Relaxed crystal structures

Fe2TiGa (I4/mmm), relaxed in r2SCAN:
{"group": "I4/mmm", "cell": {"a": 4.015, "c": 6.598}, "sites": [["Fe", "4d", 0, 0.5, 0.25], ["Ti", "2b", 0, 0, 0.5], ["Ga", "2a", 0, 0, 0]]}

V4Fe8Ga3Si (Pm-3m), relaxed in r2SCAN:
{"group": "Pm-3m", "cell": {"a": 5.747}, "sites": [["Fe", "8g", 0.247, 0.247, 0.247], ["V", "1b", 0.5, 0.5, 0.5], ["V", "3d", 0.5, 0, 0], ["Ga", "3c", 0, 0.5, 0.5], ["Si", "1a", 0, 0, 0]]}

Ti5Fe6Ga (Cmmm), relaxed in r2SCAN:
{"group": "Cmmm", "cell": {"a": 4.122, "b": 12.37, "c": 5.849}, "sites": [["Fe", "4k", 0, 0, 0.2559], ["Fe", "8n", 0, 0.3315, 0.2508], ["Ga", "2b", 0.5, 0, 0], ["Ti", "2c", 0.5, 0, 0.5], ["Ti", "4i", 0, 0.1614, 0], ["Ti", "4j", 0, 0.1671, 0.5]]}

V3WFe8Ga4 (Pm-3m), relaxed in r2SCAN:
{"group": "Pm-3m", "cell": {"a": 5.824}, "sites": [["Fe", "8g", 0.2518, 0.2518, 0.2518], ["Ga", "1b", 0.5, 0.5, 0.5], ["Ga", "3d", 0.5, 0, 0], ["V", "3c", 0, 0.5, 0.5], ["W", "1a", 0, 0, 0]]}

V5Fe10Ga4Si (I4/m), relaxed in r2SCAN:
{"group": "I4/m", "cell": {"a": 9.076, "c": 5.79}, "sites": [["Fe", "16i", 0.098, 0.1971, 0.2453], ["Fe", "4d", 0, 0.5, 0.25], ["V", "2b", 0, 0, 0.5], ["V", "8h", 0.3, 0.1009, 0], ["Ga", "8h", 0.2009, 0.3996, 0], ["Si", "2a", 0, 0, 0]]}

V5Fe10Ga4Ge (I4/m), relaxed in r2SCAN:
{"group": "I4/m", "cell": {"a": 9.118, "c": 5.817}, "sites": [["Fe", "16i", 0.0995, 0.1995, 0.2493], ["Fe", "4d", 0, 0.5, 0.25], ["V", "2b", 0, 0, 0.5], ["V", "8h", 0.3007, 0.1006, 0], ["Ga", "8h", 0.2001, 0.3997, 0], ["Ge", "2a", 0, 0, 0]]}

V6Fe12Ga5Ge (Cmmm), relaxed in r2SCAN:
{"group": "Cmmm", "cell": {"a": 5.818, "b": 17.431, "c": 5.726}, "sites": [["Fe", "16r", 0.2493, 0.083, 0.2493], ["Fe", "8m", 0.25, 0.25, 0.2501], ["V", "2b", 0.5, 0, 0], ["V", "2d", 0, 0, 0.5], ["V", "4i", 0, 0.1669, 0], ["V", "4j", 0, 0.3335, 0.5], ["Ga", "2c", 0.5, 0, 0.5], ["Ga", "4i", 0, 0.3334, 0], ["Ga", "4j", 0, 0.1666, 0.5], ["Ge", "2a", 0, 0, 0]]}

V6Fe12Ga5Ge (Pmmm), relaxed in r2SCAN:
{"group": "Pmmm", "cell": {"a": 4.111, "b": 12.332, "c": 5.726}, "sites": [["Fe", "2s", 0.5, 0, 0.2488], ["Fe", "4v", 0.5, 0.333, 0.2499], ["Fe", "4u", 0, 0.1658, 0.2493], ["Fe", "2r", 0, 0.5, 0.2503], ["V", "1c", 0, 0, 0.5], ["V", "2n", 0, 0.3332, 0.5], ["V", "2o", 0.5, 0.1672, 0], ["V", "1f", 0.5, 0.5, 0], ["Ga", "2m", 0, 0.3332, 0], ["Ga", "2p", 0.5, 0.1665, 0.5], ["Ga", "1h", 0.5, 0.5, 0.5], ["Ge", "1a", 0, 0, 0]]}

V6Fe12Ga5Ge (Cmmm), relaxed in r2SCAN:
{"group": "Cmmm", "cell": {"a": 5.754, "b": 17.714, "c": 5.724}, "sites": [["Fe", "16r", 0.2444, 0.0825, 0.246], ["Fe", "8m", 0.25, 0.25, 0.252], ["V", "2b", 0.5, 0, 0], ["V", "2a", 0, 0, 0], ["V", "4i", 0, 0.1704, 0], ["V", "4j", 0, 0.3318, 0.5], ["Ga", "2c", 0.5, 0, 0.5], ["Ga", "4i", 0, 0.3333, 0], ["Ga", "4j", 0, 0.1692, 0.5], ["Ge", "2d", 0, 0, 0.5]]}
